Relaxed structures: Co(0001) on PbF2(110) (fluorite structure)

The metal film is strained to fit the substrate, and the learned potential PET-MAD placed it. DFT then relaxed the substrate's upper half and the film's two nearest planes, with the rest of the film rigid.

The interface (72 Co, 32 F and 16 Pb atoms), relaxed in r2SCAN+rVV10:
120
Lattice="4.1654 5.8907 0 -12.4961 5.8907 0 0 0 25.2789" pbc="T T F"
F -6.249 4.521 5.549
F -2.083 4.522 5.549
F 2.082 4.522 5.549
Pb -12.489 5.89 5.5
Pb -8.324 5.89 5.5
Pb -4.159 5.89 5.5
Pb 0.007 5.89 5.5
F -6.249 10.412 5.549
F -2.083 1.367 5.55
F -10.414 7.258 5.55
F -6.249 7.258 5.55
F -2.083 7.258 5.55
F 0 1.473 7.384
Pb -6.248 2.945 7.384
Pb -2.083 2.945 7.384
Pb 2.083 2.945 7.384
F -8.331 4.418 7.384
F -4.165 4.418 7.384
F 0 4.418 7.384
F -8.331 7.363 7.384
F -4.165 7.363 7.384
F 0 7.363 7.384
Pb -6.248 8.836 7.384
F -8.331 10.309 7.384
F -2.125 4.546 9.444
F -2.113 1.495 9.497
Pb 0.1 5.77 9.512
Pb -4.158 5.952 9.541
F -6.357 7.165 9.481
F -1.86 7.208 9.487
F -6.348 10.254 9.546
F 2.37 4.562 9.579
F -10.189 7.325 9.639
Pb 0.063 0.127 9.675
F -6.166 4.342 9.711
Pb -8.347 5.747 9.708
F 0.186 3.31 10.339
F -4.07 8.22 10.574
Pb -1.977 3.007 11.385
Pb -6.236 8.741 11.411
Pb -1.864 8.638 11.458
Pb -10.254 8.914 11.479
F -4.219 4.414 11.728
F 0.396 7.262 11.746
F -8.128 10.38 11.731
F -0.633 1.11 11.822
F -8.275 7.164 11.764
F -8.986 4.674 11.875
Co -8.034 6.692 13.825
Co -7.814 10.731 13.844
Co -0.615 1.292 13.857
Co -3.269 1.62 13.887
Co -4.329 4.039 13.886
Co -9.349 4.64 13.91
Co 0.7 3.304 14.04
Co -6.876 4.346 14.039
Co 2.06 5.256 14.032
Co -0.463 5.549 14.015
Co -2.932 5.959 14.018
Co -5.487 6.311 14.041
Co -4.061 8.224 14.043
Co -1.832 3.606 14.052
Co -10.634 6.871 14.054
Co -1.593 7.93 14.08
Co -6.608 8.572 14.118
Co -9.272 8.884 14.146
Co 3.553 5.726 15.82
Co 0.723 1.808 15.919
Co -1.778 2.105 15.854
Co -4.285 2.519 15.862
Co -0.426 4.124 15.943
Co -2.97 4.485 15.909
Co -5.467 4.788 15.895
Co -8.054 5.139 15.882
Co -10.598 5.381 15.858
Co 0.953 6.112 15.902
Co -1.552 6.431 15.935
Co -4.081 6.762 15.934
Co -6.674 7.062 15.93
Co -9.187 7.342 15.915
Co -5.234 9.046 15.94
Co 2.085 3.805 15.978
Co -2.712 8.756 15.951
Co -7.832 9.366 15.951
Co -0.66 1.368 17.928
Co -3.206 1.695 17.928
Co 0.728 3.331 17.928
Co -1.818 3.659 17.928
Co -4.363 3.986 17.928
Co -6.909 4.313 17.928
Co -9.454 4.64 17.928
Co 2.116 5.295 17.928
Co -0.429 5.622 17.928
Co -2.975 5.949 17.928
Co -5.52 6.277 17.928
Co -8.066 6.604 17.928
Co -10.611 6.931 17.928
Co -1.586 7.913 17.928
Co -4.132 8.24 17.928
Co -6.677 8.567 17.928
Co -9.223 8.895 17.928
Co -7.834 10.858 17.928
Co 0.651 1.913 19.932
Co -1.895 2.24 19.932
Co -4.44 2.568 19.932
Co 2.039 3.877 19.932
Co -0.506 4.204 19.932
Co -3.052 4.531 19.932
Co -5.597 4.858 19.932
Co -8.143 5.186 19.932
Co -10.688 5.513 19.932
Co 3.428 5.84 19.932
Co 0.882 6.168 19.932
Co -1.663 6.495 19.932
Co -4.209 6.822 19.932
Co -6.754 7.149 19.932
Co -9.3 7.477 19.932
Co -2.82 8.786 19.932
Co -5.366 9.113 19.932
Co -7.911 9.44 19.932

The substrate's slab alone (32 F and 16 Pb atoms), relaxed in r2SCAN+rVV10:
48
Lattice="4.1654 5.8907 0 -12.4961 5.8907 0 0 0 25.2789" pbc="T T F"
F -6.249 4.521 5.549
F -2.083 4.522 5.549
F 2.082 4.522 5.549
Pb -12.489 5.89 5.5
Pb -8.324 5.89 5.5
Pb -4.159 5.89 5.5
Pb 0.007 5.89 5.5
F -6.249 10.412 5.549
F -2.083 1.367 5.55
F -10.414 7.258 5.55
F -6.249 7.258 5.55
F -2.083 7.258 5.55
F 0 1.473 7.384
Pb -6.248 2.945 7.384
Pb -2.083 2.945 7.384
Pb 2.083 2.945 7.384
F -8.331 4.418 7.384
F -4.165 4.418 7.384
F 0 4.418 7.384
F -8.331 7.363 7.384
F -4.165 7.363 7.384
F 0 7.363 7.384
Pb -6.248 8.836 7.384
F -8.331 10.309 7.384
Pb 0.001 0.001 9.682
F -2.081 1.528 9.676
F -6.247 4.365 9.675
F -2.081 4.365 9.675
F 2.084 4.365 9.675
Pb -8.33 5.891 9.682
Pb -4.165 5.892 9.682
Pb 0.001 5.892 9.682
F -10.412 7.419 9.676
F -6.247 7.419 9.676
F -2.081 7.419 9.676
F -6.247 10.255 9.675
F 0.002 1.55 11.473
Pb -6.246 2.946 11.528
Pb -2.08 2.946 11.528
F -8.329 4.342 11.472
F -4.163 4.342 11.472
F 0.002 4.342 11.472
F -8.329 7.441 11.473
F -4.163 7.441 11.473
F 0.002 7.441 11.473
Pb -10.411 8.836 11.528
Pb -6.246 8.836 11.528
F -8.329 10.233 11.472

The strained film alone (72 Co atoms), relaxed in r2SCAN+rVV10:
72
Lattice="4.1654 5.8907 0 -12.4961 5.8907 0 0 0 25.2789" pbc="T T F"
Co -0.51 1.438 13.721
Co -3.056 1.766 13.721
Co 0.878 3.402 13.721
Co -1.668 3.729 13.721
Co -4.213 4.056 13.721
Co -6.759 4.384 13.721
Co -9.304 4.711 13.721
Co 2.266 5.365 13.721
Co -0.279 5.693 13.721
Co -2.825 6.02 13.721
Co -5.37 6.347 13.721
Co -7.916 6.675 13.721
Co -10.461 7.002 13.721
Co -1.436 7.984 13.721
Co -3.982 8.311 13.721
Co -6.527 8.638 13.721
Co -9.073 8.965 13.721
Co -7.684 10.929 13.721
Co 0.866 1.936 15.624
Co -1.679 2.263 15.624
Co -4.224 2.591 15.624
Co 2.255 3.9 15.624
Co -0.291 4.227 15.624
Co -2.836 4.554 15.624
Co -5.381 4.881 15.624
Co -7.927 5.209 15.624
Co -10.472 5.536 15.624
Co 3.643 5.863 15.624
Co 1.098 6.19 15.624
Co -1.448 6.518 15.624
Co -3.993 6.845 15.624
Co -6.539 7.172 15.624
Co -9.084 7.5 15.624
Co -2.605 8.809 15.624
Co -5.15 9.136 15.624
Co -7.696 9.463 15.624
Co -0.512 1.436 17.628
Co -3.057 1.763 17.628
Co 0.877 3.399 17.628
Co -1.669 3.727 17.628
Co -4.214 4.054 17.628
Co -6.76 4.381 17.628
Co -9.305 4.709 17.628
Co 2.265 5.363 17.628
Co -0.28 5.69 17.628
Co -2.826 6.018 17.628
Co -5.371 6.345 17.628
Co -7.917 6.672 17.628
Co -10.462 6.999 17.628
Co -1.437 7.981 17.628
Co -3.983 8.308 17.628
Co -6.528 8.636 17.628
Co -9.074 8.963 17.628
Co -7.685 10.926 17.628
Co 0.8 1.981 19.631
Co -1.746 2.309 19.631
Co -4.291 2.636 19.631
Co 2.188 3.945 19.631
Co -0.357 4.272 19.631
Co -2.903 4.599 19.631
Co -5.448 4.927 19.631
Co -7.994 5.254 19.631
Co -10.539 5.581 19.631
Co 3.577 5.908 19.631
Co 1.031 6.236 19.631
Co -1.514 6.563 19.631
Co -4.06 6.89 19.631
Co -6.605 7.218 19.631
Co -9.151 7.545 19.631
Co -2.671 8.854 19.631
Co -5.217 9.181 19.631
Co -7.762 9.508 19.631
